Relaxed structures from a DFT study of interstitial H in amorphous In-Ga-Zn oxide (In:Ga:Zn = 4:2:3)

They can include metastable forms and reference structures, such as a clean host or a free molecule. Learned potentials proposed many of the starting structures, and made any amorphous part.

A periodic cell (Ga16HIn32O96Zn24, charge +1), relaxed in r2SCAN:
169
Lattice="13.0345 0 0 0 13.0345 0 0 0 13.0345" pbc="T T T"
In 11.675 2.761 0.036
In 12.58 6.399 0.16
O 10.769 7.601 0.268
In 8.172 4.154 0.38
O 0.085 1.189 0.614
O 12.933 4.38 0.572
O 5.777 0.221 0.68
O 7.658 8.466 0.738
O 8.165 11.441 0.836
In 3.249 5.5 0.918
Zn 9.064 7.004 0.897
O 12.325 10.519 0.882
O 6.307 3.278 0.957
O 4.791 9.978 1.421
In 11.973 12.494 1.399
O 8.396 1.177 1.542
Zn 1.767 8.462 1.483
Zn 11.375 9.007 1.503
O 3.083 0.822 1.551
Ga 6.628 1.558 1.589
In 6.192 11.463 1.678
O 12.983 7.671 1.833
Ga 1.363 1.125 1.968
O 8.673 5.409 2.045
O 11.157 2.893 2.074
O 2.99 7.162 2.221
O 2.025 10.188 2.26
O 3.48 4.16 2.449
Zn 5.306 3.815 2.578
Zn 7.832 8.947 2.632
Zn 9.183 11.347 2.611
O 9.887 9.422 2.687
Zn 12.693 3.686 2.787
O 0.496 12.706 2.855
In 9.787 1.686 2.994
O 10.537 12.682 2.967
Zn 4.13 0.696 3.241
O 5.759 1.841 3.217
O 1.106 2.422 3.221
Zn 3.769 10.29 3.156
O 7.425 10.758 3.289
O 4.904 11.929 3.399
Ga 0.961 11.028 3.472
Ga 7.788 5.635 3.622
O 7.385 7.477 3.727
In 0.105 6.907 3.754
O 6.249 4.701 4.015
O 0.527 4.928 4.012
Ga 3.314 7.514 3.987
In 2.52 3.944 4.231
O 8.545 2.905 4.271
O 4.413 8.896 4.441
O 12.669 10.099 4.41
In 10.711 9.326 4.617
O 11.416 7.355 4.729
O 1.59 7.916 4.698
Zn 6.178 11.148 4.709
O 2.993 0.925 4.78
O 10.956 1.767 4.819
Zn 1.007 1.267 4.853
O 2.21 10.947 4.869
O 3.355 5.948 4.977
In 6.53 2.578 5.064
O 8.52 5.751 5.335
O 9.907 11.136 5.271
In 11.232 12.766 5.328
Ga 9.979 3.221 5.415
O 4.272 3.31 5.394
O 11.091 4.688 5.447
Ga 7.55 7.842 5.54
Zn 3.366 12.244 5.623
Ga 10.23 6.4 5.789
O 1.443 3.054 5.894
In 5.151 5.266 5.886
O 6.994 9.655 5.898
O 0.149 13 5.921
O 9.338 8.294 5.992
In 1.159 9.51 5.962
O 6.992 0.863 6.209
In 12.993 4.444 6.29
O 5.026 11.406 6.288
O 6.069 7.158 6.485
In 4.983 9.149 6.54
Zn 2.478 6.68 6.712
In 3.192 2.089 6.773
O 6.532 3.848 6.769
In 8.616 10.658 6.802
O 2.91 8.642 7.021
O 10.344 0.057 7.23
O 9.33 3.194 7.157
Zn 8.167 5.004 7.209
O 0.684 6.167 7.181
O 2.968 0.059 7.392
O 0.2 10.436 7.528
In 8.564 1.126 7.636
O 3.895 5.613 7.648
O 9.836 6.192 7.604
In 5.674 12.893 7.621
In 1.101 12.318 7.763
O 4.898 1.851 8.131
O 7.794 12.127 8.149
O 12.278 3.741 8.171
Ga 9.861 7.896 8.407
O 9.156 9.628 8.465
Ga 6.114 3.327 8.586
Ga 10.536 3.532 8.594
O 2.335 2.67 8.707
O 5.116 9.448 8.723
Ga 11.259 0.284 8.832
O 7.055 5.139 8.819
O 11.664 8.068 8.812
O 0.014 0.607 8.994
Zn 2.936 4.51 8.975
In 3.025 9.068 9.081
O 7.352 2.028 9.171
Zn 0.452 2.574 9.193
In 5.246 6.262 9.172
In 0.039 6.486 9.214
Zn 12.911 9.574 9.226
O 10.252 1.766 9.288
O 2.192 11.005 9.357
O 1.231 8.196 9.737
O 5.27 12.548 9.661
Zn 3.69 1.663 9.763
O 4.806 4.169 9.797
In 8.767 11.202 9.909
H 5.451 11.629 9.9
O 10.775 11.908 9.87
O 9.696 4.248 10.006
O 1.41 5.065 9.974
O 3.713 7.32 10.063
O 9.308 7.443 10.126
Ga 6.019 9.099 10.29
In 8.266 5.701 10.451
O 6.575 7.312 10.454
Zn 6.49 0.698 10.649
In 8.824 2.412 10.772
O 7.13 10.41 10.905
Ga 2.245 11.918 10.895
O 2.488 0.738 11.069
O 12.352 9.772 11.128
O 8.271 0.315 11.184
O 12.977 2.659 11.238
O 12.195 6.532 11.175
In 10.878 8.213 11.187
O 5.008 1.745 11.343
Zn 2.234 7.397 11.289
O 7.291 3.783 11.465
O 9.81 10.127 11.615
Ga 11.332 11.321 11.564
Zn 0.561 0.884 11.677
O 0.54 11.987 11.718
In 1.303 4.212 11.849
In 5.205 3.803 11.924
O 5.081 8.919 11.913
O 3.58 11.572 12.144
O 8.099 6.081 12.517
O 9.687 2.899 12.635
O 3.162 3.737 12.59
In 6.276 7.307 12.631
O 2.226 9.058 12.638
Zn 8.15 9.972 12.597
Zn 0.651 10.178 12.571
In 3.934 0.585 12.727
O 1.682 6.245 12.726
O 10.844 12.745 12.699
Ga 3.893 9.912 12.883
Zn 8.892 0.01 12.995
O 5.101 5.699 13.017

A periodic cell (Ga16HIn32O96Zn24, charge +1), relaxed in HSE06:
169
Lattice="13.0345 0 0 0 13.0345 0 0 0 13.0345" pbc="T T T"
In 11.691 2.804 0.057
In 12.605 6.406 0.16
O 10.785 7.59 0.267
In 8.171 4.165 0.375
O 12.945 4.401 0.506
O 0.035 1.185 0.636
O 5.754 0.246 0.732
O 7.657 8.465 0.712
O 8.126 11.44 0.814
In 3.254 5.503 0.929
Zn 9.065 7.003 0.875
O 12.372 10.496 0.944
O 6.318 3.296 0.973
O 4.805 9.998 1.416
In 11.966 12.462 1.394
O 3.051 0.84 1.541
Zn 1.776 8.448 1.477
Zn 11.389 8.988 1.509
O 8.394 1.195 1.553
Ga 6.632 1.583 1.608
In 6.18 11.486 1.691
O 12.993 7.639 1.847
Ga 1.332 1.114 1.977
O 8.661 5.41 2.031
O 11.142 2.934 2.087
O 3.001 7.157 2.232
O 2.04 10.159 2.282
O 3.466 4.175 2.468
Zn 5.291 3.812 2.594
Zn 7.821 8.96 2.606
Zn 9.174 11.35 2.578
O 9.885 9.433 2.67
O 0.49 12.678 2.838
Zn 12.64 3.63 2.935
O 10.521 12.694 2.936
In 9.793 1.692 2.985
Zn 4.119 0.703 3.228
O 5.758 1.851 3.233
O 1.095 2.401 3.241
Zn 3.779 10.281 3.151
O 7.421 10.774 3.281
O 4.894 11.933 3.403
Ga 0.959 11.008 3.461
Ga 7.768 5.64 3.598
O 7.353 7.473 3.678
In 0.109 6.896 3.765
O 6.25 4.691 4.023
O 0.525 4.925 4.048
Ga 3.307 7.504 3.995
In 2.516 3.942 4.248
O 8.551 2.858 4.294
O 12.688 10.049 4.393
O 4.394 8.893 4.45
In 10.723 9.329 4.582
O 11.417 7.351 4.709
O 1.586 7.885 4.729
Zn 6.161 11.158 4.707
O 3.008 0.928 4.788
O 10.978 1.781 4.794
Zn 1.029 1.253 4.882
O 2.188 10.959 4.876
O 3.359 5.942 4.984
In 6.537 2.578 5.073
O 8.523 5.734 5.295
O 9.964 11.136 5.294
In 11.223 12.8 5.349
Ga 9.983 3.214 5.421
O 4.258 3.317 5.415
O 11.099 4.678 5.461
Ga 7.524 7.849 5.48
Zn 3.36 12.242 5.631
Ga 10.214 6.405 5.742
O 1.442 3.056 5.904
In 5.145 5.263 5.889
O 9.306 8.312 5.874
In 1.166 9.513 5.95
O 6.969 9.656 5.868
O 0.134 12.991 5.927
O 6.973 0.876 6.237
In 12.991 4.435 6.328
O 5.022 11.413 6.304
O 6.065 7.157 6.43
In 4.977 9.136 6.531
Zn 2.476 6.683 6.706
In 8.617 10.599 6.738
In 3.193 2.085 6.783
O 6.522 3.85 6.767
O 2.906 8.645 7.015
O 10.343 0.129 7.226
O 9.331 3.186 7.156
Zn 8.16 5.011 7.194
O 0.699 6.135 7.225
O 2.931 0.068 7.386
O 0.233 10.422 7.533
In 8.547 1.121 7.643
O 9.813 6.223 7.551
In 5.682 12.879 7.633
O 3.904 5.627 7.657
In 1.087 12.312 7.765
O 4.893 1.836 8.145
O 7.835 12.077 8.095
O 12.269 3.693 8.172
Ga 9.886 7.851 8.432
O 9.161 9.56 8.39
Ga 6.111 3.328 8.579
Ga 10.53 3.505 8.595
O 2.326 2.68 8.703
O 5.111 9.409 8.691
Ga 11.232 0.286 8.843
O 7.039 5.153 8.81
O 11.677 8.052 8.836
O 13.022 0.573 8.992
Zn 2.922 4.516 8.96
In 3.021 9.087 9.059
O 7.362 2.049 9.16
Zn 0.444 2.535 9.21
In 5.227 6.248 9.197
In 0.081 6.513 9.241
Zn 12.909 9.573 9.235
O 10.251 1.768 9.322
O 2.223 11.017 9.357
O 5.379 12.512 9.667
Zn 3.687 1.711 9.783
O 4.804 4.163 9.8
O 1.247 8.224 9.752
In 8.757 11.083 9.812
O 10.708 11.896 9.846
H 5.708 11.645 9.939
O 9.676 4.259 9.977
O 1.433 5.095 9.999
O 3.734 7.368 10.068
O 9.326 7.409 10.136
Ga 5.97 9.074 10.278
In 8.245 5.691 10.447
O 6.562 7.304 10.458
Zn 6.49 0.766 10.644
In 8.834 2.442 10.79
O 7.1 10.406 10.829
Ga 2.293 11.929 10.891
O 2.517 0.747 11.077
O 12.311 9.799 11.138
O 8.249 0.431 11.244
O 12.228 6.561 11.186
In 10.884 8.189 11.198
O 13.014 2.648 11.255
Zn 2.264 7.43 11.31
O 4.997 1.767 11.373
O 7.283 3.793 11.471
Ga 11.232 11.289 11.535
O 9.753 10.076 11.56
Zn 0.588 0.876 11.716
O 0.617 11.989 11.729
In 5.203 3.817 11.935
In 1.314 4.225 11.851
O 5.102 8.928 11.932
O 3.622 11.586 12.145
O 8.091 6.078 12.504
O 9.717 2.966 12.635
O 3.168 3.77 12.594
In 6.279 7.301 12.628
O 2.233 9.086 12.646
Zn 8.092 9.989 12.56
Zn 0.642 10.211 12.567
In 3.939 0.588 12.741
O 1.706 6.269 12.742
O 10.818 12.66 12.711
Ga 3.903 9.926 12.885
Zn 8.87 0.02 13.005
O 5.098 5.71 13.021

A periodic cell (Ga16In32O96Zn24), relaxed in r2SCAN:
168
Lattice="13.0345 0 0 0 13.0345 0 0 0 13.0345" pbc="T T T"
In 12.595 6.429 0.151
O 10.789 7.64 0.255
In 8.17 4.213 0.351
O 0.089 1.234 0.602
O 12.928 4.409 0.564
O 5.776 0.245 0.686
O 7.669 8.511 0.722
O 8.186 11.471 0.825
In 3.275 5.539 0.89
Zn 9.072 7.053 0.877
O 12.38 10.56 0.917
O 6.329 3.317 0.953
O 4.819 9.996 1.416
In 11.983 12.54 1.385
O 3.093 0.887 1.545
O 8.401 1.18 1.543
Zn 1.78 8.501 1.49
Zn 11.392 9.051 1.483
Ga 6.638 1.591 1.57
In 6.209 11.495 1.668
O 12.998 7.705 1.818
Ga 1.371 1.17 1.953
O 11.152 2.931 2.042
O 8.692 5.455 2.023
O 3.004 7.19 2.204
O 2.052 10.23 2.25
O 3.491 4.204 2.428
Zn 5.316 3.842 2.573
Zn 7.844 9.006 2.612
Zn 9.194 11.404 2.593
Zn 12.702 3.726 2.735
O 9.901 9.476 2.662
O 0.513 12.748 2.84
In 9.789 1.733 2.979
O 10.554 12.729 2.962
Zn 4.14 0.734 3.226
O 5.773 1.874 3.206
O 1.107 2.465 3.207
Zn 3.793 10.328 3.152
O 7.443 10.817 3.288
O 4.918 11.968 3.389
Ga 0.977 11.069 3.455
Ga 7.793 5.685 3.594
In 0.113 6.939 3.739
O 7.394 7.529 3.693
O 6.257 4.759 3.983
O 0.529 4.962 3.982
Ga 3.317 7.543 3.974
In 2.525 3.988 4.207
O 8.548 2.929 4.273
O 4.418 8.923 4.421
O 12.682 10.146 4.391
In 10.724 9.382 4.592
O 11.429 7.408 4.705
O 1.595 7.974 4.652
Zn 6.209 11.246 4.718
O 3.001 0.963 4.765
Zn 1.017 1.307 4.839
O 10.979 1.825 4.793
O 2.222 10.991 4.858
O 3.348 5.987 4.974
In 6.526 2.581 5.073
O 4.285 3.357 5.341
O 8.535 5.803 5.303
O 9.92 11.184 5.268
In 11.233 12.822 5.309
Ga 9.988 3.264 5.405
O 11.096 4.738 5.423
Ga 7.556 7.891 5.507
Zn 3.38 12.287 5.625
Ga 10.238 6.457 5.76
O 0.148 0.008 5.9
O 1.452 3.101 5.881
In 5.164 5.302 5.859
O 9.344 8.348 5.943
In 1.174 9.546 5.944
O 7.006 9.703 5.878
O 7.003 0.837 6.178
In 12.99 4.477 6.276
O 5.033 11.443 6.28
O 6.072 7.202 6.437
In 4.989 9.19 6.505
In 3.205 2.136 6.749
O 6.574 3.909 6.721
Zn 2.5 6.693 6.735
In 8.625 10.688 6.793
O 2.91 8.669 7.008
O 9.357 3.234 7.149
O 10.354 0.13 7.212
Zn 8.197 5.049 7.184
O 0.683 6.209 7.152
O 2.941 0.098 7.375
O 0.201 10.468 7.504
In 8.551 1.162 7.615
O 3.914 5.629 7.641
O 9.856 6.252 7.574
In 1.086 12.357 7.746
In 5.681 12.892 7.687
O 4.942 1.969 7.971
O 12.287 3.75 8.153
O 7.826 12.149 8.16
Ga 9.897 7.93 8.41
O 9.2 9.66 8.447
Ga 6.122 3.378 8.544
Ga 10.549 3.544 8.607
O 2.404 2.619 8.727
O 5.134 9.404 8.672
Ga 11.266 0.342 8.816
O 7.074 5.217 8.776
O 11.7 8.098 8.817
O 0.02 0.658 8.975
Zn 3.01 4.451 8.995
O 7.365 2.09 9.12
In 3.052 9.099 9.074
Zn 0.518 2.624 9.173
In 5.265 6.337 9.152
In 0.073 6.501 9.201
Zn 12.966 9.607 9.219
O 10.247 1.794 9.31
O 2.134 11 9.382
Zn 3.816 1.388 9.642
O 5.037 12.75 9.619
O 1.259 8.205 9.716
O 4.858 4.245 9.782
O 10.818 11.943 9.842
O 1.412 5.017 9.911
In 8.817 11.235 9.903
O 9.691 4.281 9.996
O 3.718 7.346 10.07
O 9.345 7.474 10.124
Ga 6.035 9.222 10.262
In 8.268 5.747 10.427
O 6.593 7.406 10.424
Zn 6.418 0.503 10.639
In 8.754 2.439 10.746
O 7.214 10.432 10.918
Ga 2.239 11.953 10.895
O 2.47 0.763 11.074
O 12.407 9.787 11.126
O 8.234 0.339 11.171
O 12.964 2.705 11.228
O 12.222 6.546 11.163
In 10.922 8.25 11.172
Zn 2.251 7.454 11.297
O 5.055 1.779 11.383
O 7.292 3.865 11.442
Ga 11.416 11.38 11.53
O 9.883 10.173 11.612
Zn 0.568 0.936 11.661
O 0.48 12.03 11.693
In 1.31 4.243 11.825
In 5.205 3.824 11.888
O 5.084 9.006 11.875
O 3.488 11.62 12.227
O 8.11 6.142 12.494
O 9.658 2.914 12.612
O 3.164 3.786 12.581
In 6.281 7.373 12.579
O 2.24 9.081 12.643
Zn 8.222 9.998 12.59
Zn 0.679 10.223 12.582
In 3.934 0.647 12.712
O 1.689 6.269 12.702
O 10.851 12.779 12.687
Ga 3.901 9.959 12.886
Zn 8.9 0.043 12.97
In 11.656 2.796 13.033
O 5.119 5.75 12.978

A periodic cell (Ga16HIn32O96Zn24, charge -1), relaxed in r2SCAN:
169
Lattice="13.0345 0 0 0 13.0345 0 0 0 13.0345" pbc="T T T"
In 11.698 2.732 0.023
O 5.133 5.701 0.109
In 12.538 6.47 0.084
O 10.773 7.751 0.26
In 8.224 4.198 0.376
O 12.839 4.449 0.357
O 5.728 0.292 0.738
O 0.078 1.264 0.65
O 7.677 8.486 0.793
In 3.209 5.548 0.91
Zn 9.109 7.07 0.949
O 8.097 11.45 0.873
O 6.356 3.341 0.979
Zn 1.684 8.539 1.286
In 12.036 12.533 1.29
O 4.782 10.02 1.48
O 3.049 0.92 1.619
O 8.356 1.2 1.57
Ga 6.603 1.622 1.619
Zn 11.402 9.062 1.563
O 12.476 10.582 1.688
In 6.145 11.529 1.731
O 12.974 7.653 1.811
Ga 1.31 1.176 2.013
O 11.109 2.99 2.075
O 8.709 5.453 2.053
O 2.899 7.223 2.159
O 2.075 10.117 2.242
O 3.454 4.193 2.433
Zn 5.293 3.895 2.547
Zn 9.204 11.384 2.614
Zn 7.809 9.044 2.667
O 9.846 9.435 2.744
O 0.499 12.78 2.941
In 9.801 1.679 2.97
O 10.549 12.717 2.992
Zn 12.528 3.597 3.101
O 5.712 1.904 3.23
Zn 3.7 10.374 3.232
Ga 0.726 10.914 3.175
Zn 4.099 0.74 3.298
O 1.077 2.453 3.298
O 7.419 10.854 3.344
O 4.892 11.988 3.467
Ga 7.799 5.687 3.61
In 0.124 6.943 3.741
O 7.461 7.533 3.746
Ga 3.283 7.553 3.912
O 6.269 4.737 3.982
O 0.51 4.954 4.057
In 2.499 3.956 4.226
O 8.54 2.808 4.31
O 4.409 8.893 4.429
O 12.666 10.057 4.487
O 11.367 7.318 4.655
In 10.713 9.321 4.66
O 2.186 11.004 4.695
O 11.05 1.819 4.776
O 1.602 7.901 4.767
Zn 6.173 11.222 4.772
O 3.007 0.931 4.877
Zn 1.017 1.174 4.86
O 3.363 5.975 4.896
In 6.501 2.575 5.072
O 8.567 5.728 5.298
O 9.934 11.138 5.325
In 11.249 12.793 5.308
Ga 9.98 3.183 5.421
O 4.257 3.333 5.375
O 11.126 4.629 5.399
Ga 7.614 7.866 5.559
Zn 3.286 12.195 5.666
In 5.134 5.276 5.829
Ga 10.279 6.324 5.775
O 1.444 3.056 5.91
In 1.221 9.638 5.896
O 7.046 9.675 5.909
O 0.111 0.035 6.07
O 9.388 8.249 6.131
O 6.909 0.842 6.226
In 13.013 4.443 6.319
O 6.122 7.114 6.381
O 4.989 11.364 6.356
In 5.016 9.09 6.49
Zn 2.476 6.762 6.632
O 6.526 3.875 6.747
In 3.164 2.116 6.798
In 8.602 10.765 6.847
O 9.293 3.208 7.14
O 2.923 8.745 7.05
O 10.283 0.14 7.199
Zn 8.146 5.033 7.172
O 0.741 6.145 7.188
O 2.965 0.022 7.461
O 0.286 10.507 7.511
O 3.909 5.697 7.587
O 9.873 6.095 7.587
In 8.478 1.173 7.656
In 5.559 12.925 7.677
In 1.071 12.38 7.931
O 4.869 1.938 8.098
O 12.214 3.75 8.156
O 7.714 12.178 8.204
Ga 9.879 7.928 8.253
O 11.708 8.034 8.486
O 9.256 9.732 8.465
Ga 6.076 3.418 8.578
Ga 10.465 3.624 8.587
O 5.371 8.739 8.587
O 2.338 2.779 8.711
Ga 11.195 0.388 8.809
O 7.035 5.23 8.778
Zn 2.953 4.69 9.003
In 5.315 6.508 9.007
O 12.987 0.678 9.107
In 3.075 9.054 9.131
Zn 12.803 9.54 9.055
O 7.282 2.089 9.18
Zn 0.459 2.733 9.235
In 0.037 6.544 9.18
O 10.169 1.842 9.279
O 1.213 8.273 9.715
O 1.979 11.119 9.682
O 5.041 12.602 9.674
Zn 3.721 1.888 9.813
O 4.787 4.213 9.785
O 1.293 5.018 9.932
In 8.716 11.235 9.943
O 10.665 12.057 9.883
O 9.642 4.3 10.024
O 3.616 7.167 10.034
O 9.345 7.503 9.997
H 4.191 10.188 10.135
Ga 5.937 9.108 10.35
In 8.245 5.795 10.436
Ga 3.447 11.989 10.397
O 6.575 7.29 10.577
Zn 6.352 0.629 10.655
In 8.745 2.445 10.778
O 12.279 9.861 10.926
O 7.136 10.347 10.932
O 2.607 0.64 10.973
O 12.141 6.699 11.106
O 8.145 0.349 11.197
O 0.035 2.567 11.229
In 10.802 8.34 11.175
Zn 0.654 0.698 11.346
Zn 2.241 7.467 11.303
O 4.998 1.83 11.421
O 7.287 3.883 11.475
Zn 1.062 10.462 11.513
Ga 11.333 11.477 11.53
O 9.812 10.219 11.667
In 1.274 4.218 11.835
In 5.212 3.902 11.911
O 5.081 8.848 12.015
O 0.066 12.053 12.038
O 3.786 11.66 12.214
O 8.213 6.131 12.53
O 2.232 9.198 12.483
O 9.69 2.89 12.623
O 3.154 3.818 12.562
Zn 8.13 9.992 12.633
O 1.651 6.316 12.709
In 6.32 7.291 12.702
In 3.864 0.686 12.793
O 10.657 12.753 12.806
Ga 3.926 9.958 12.911
Zn 8.764 0.041 13.018

A periodic cell (Ga16HIn32O96Zn24, charge -1), relaxed in HSE06:
169
Lattice="13.0345 0 0 0 13.0345 0 0 0 13.0345" pbc="T T T"
In 11.699 2.766 0.047
O 5.134 5.71 0.084
In 12.581 6.468 0.112
O 12.859 4.455 0.347
O 10.799 7.72 0.288
In 8.212 4.191 0.375
O 0.013 1.266 0.689
O 5.703 0.301 0.782
O 7.688 8.478 0.757
In 3.235 5.551 0.922
Zn 9.108 7.049 0.926
O 8.064 11.451 0.859
O 6.355 3.342 0.994
Zn 1.723 8.532 1.295
In 12.005 12.535 1.318
O 4.772 10.046 1.458
O 3.019 0.923 1.596
O 8.354 1.215 1.586
Ga 6.603 1.628 1.633
Zn 11.419 9.054 1.575
O 12.464 10.595 1.696
In 6.134 11.532 1.734
O 13.002 7.643 1.828
Ga 1.286 1.173 2.012
O 8.696 5.435 2.041
O 11.096 3.022 2.09
O 2.94 7.223 2.168
O 2.063 10.111 2.258
O 3.442 4.21 2.454
Zn 5.275 3.871 2.569
Zn 7.817 9.043 2.632
Zn 9.184 11.404 2.595
O 9.845 9.462 2.722
O 0.493 12.776 2.941
In 9.794 1.711 2.976
O 10.521 12.749 3.003
Zn 12.52 3.575 3.145
O 5.714 1.901 3.249
Zn 3.69 10.375 3.226
Ga 0.716 10.914 3.176
Zn 4.087 0.738 3.28
O 1.077 2.45 3.3
O 7.409 10.85 3.329
O 4.881 11.986 3.462
Ga 7.777 5.677 3.587
O 7.408 7.516 3.68
In 0.126 6.943 3.759
Ga 3.286 7.548 3.925
O 6.263 4.722 3.99
O 0.5 4.959 4.079
In 2.484 3.961 4.239
O 8.54 2.8 4.335
O 4.389 8.902 4.441
O 12.681 10.022 4.474
O 11.378 7.338 4.642
In 10.717 9.347 4.622
O 2.175 11.013 4.709
O 11.049 1.862 4.774
O 1.605 7.888 4.784
Zn 6.146 11.212 4.759
O 3.01 0.936 4.875
Zn 1.026 1.164 4.864
O 3.362 5.975 4.908
In 6.506 2.578 5.082
O 8.563 5.715 5.261
In 11.221 12.845 5.325
Ga 9.974 3.218 5.436
O 4.236 3.342 5.387
O 9.97 11.158 5.358
O 11.114 4.669 5.459
Ga 7.574 7.877 5.48
Ga 10.239 6.386 5.739
Zn 3.285 12.202 5.673
In 5.125 5.271 5.828
O 1.43 3.064 5.913
In 1.228 9.637 5.886
O 7.003 9.678 5.88
O 9.341 8.298 5.956
O 0.086 0.032 6.061
O 6.913 0.858 6.245
In 13.005 4.449 6.345
O 6.112 7.113 6.33
O 4.985 11.379 6.369
In 5.005 9.083 6.492
Zn 2.48 6.76 6.641
O 6.515 3.879 6.745
In 3.153 2.114 6.796
In 8.597 10.678 6.797
O 2.928 8.747 7.061
O 10.3 0.213 7.21
O 9.293 3.211 7.155
Zn 8.129 5.05 7.162
O 0.764 6.115 7.233
O 2.917 0.036 7.454
O 9.793 6.195 7.545
O 0.313 10.492 7.511
O 3.927 5.703 7.597
In 8.476 1.158 7.66
In 5.581 12.924 7.671
In 1.046 12.378 7.912
O 4.864 1.922 8.082
O 12.206 3.739 8.171
O 7.769 12.123 8.165
Ga 9.908 7.885 8.351
O 9.255 9.649 8.414
O 11.732 7.999 8.528
Ga 6.074 3.405 8.568
Ga 10.465 3.573 8.604
O 5.4 8.716 8.567
O 2.336 2.784 8.701
Ga 11.184 0.386 8.833
O 7.02 5.231 8.781
Zn 2.962 4.681 8.997
In 5.319 6.512 9.007
O 12.978 0.661 9.109
In 3.089 9.054 9.131
Zn 12.824 9.522 9.057
O 7.286 2.082 9.162
Zn 0.463 2.736 9.248
In 0.086 6.547 9.219
O 10.173 1.832 9.327
O 1.243 8.276 9.727
O 1.993 11.124 9.682
O 5.053 12.598 9.651
Zn 3.728 1.907 9.808
O 4.786 4.173 9.787
In 8.753 11.133 9.878
O 10.649 12.033 9.876
O 9.617 4.3 9.997
O 1.321 5.023 9.963
O 3.645 7.188 10.043
O 9.386 7.471 10.079
H 4.209 10.171 10.103
Ga 5.946 9.1 10.33
In 8.232 5.781 10.441
Ga 3.446 12.02 10.373
O 6.586 7.287 10.569
Zn 6.346 0.637 10.653
In 8.733 2.458 10.79
O 12.286 9.854 10.93
O 7.159 10.339 10.882
O 2.616 0.649 10.969
O 12.199 6.71 11.143
O 8.123 0.434 11.245
O 0.061 2.572 11.247
In 10.848 8.319 11.228
Zn 0.651 0.691 11.306
Zn 2.273 7.473 11.322
O 4.988 1.826 11.439
O 7.274 3.875 11.482
Zn 1.072 10.476 11.502
Ga 11.329 11.461 11.53
O 9.819 10.183 11.639
In 5.208 3.896 11.911
In 1.295 4.215 11.851
O 5.118 8.866 12.007
O 0.056 12.061 12.012
O 3.811 11.669 12.178
O 8.194 6.11 12.525
O 2.253 9.212 12.486
O 9.708 2.933 12.617
O 3.166 3.831 12.576
Zn 8.129 10.004 12.609
O 1.684 6.32 12.732
In 6.326 7.288 12.684
In 3.865 0.674 12.792
O 10.637 12.675 12.833
Ga 3.947 9.971 12.88
Zn 8.757 0.046 13.025
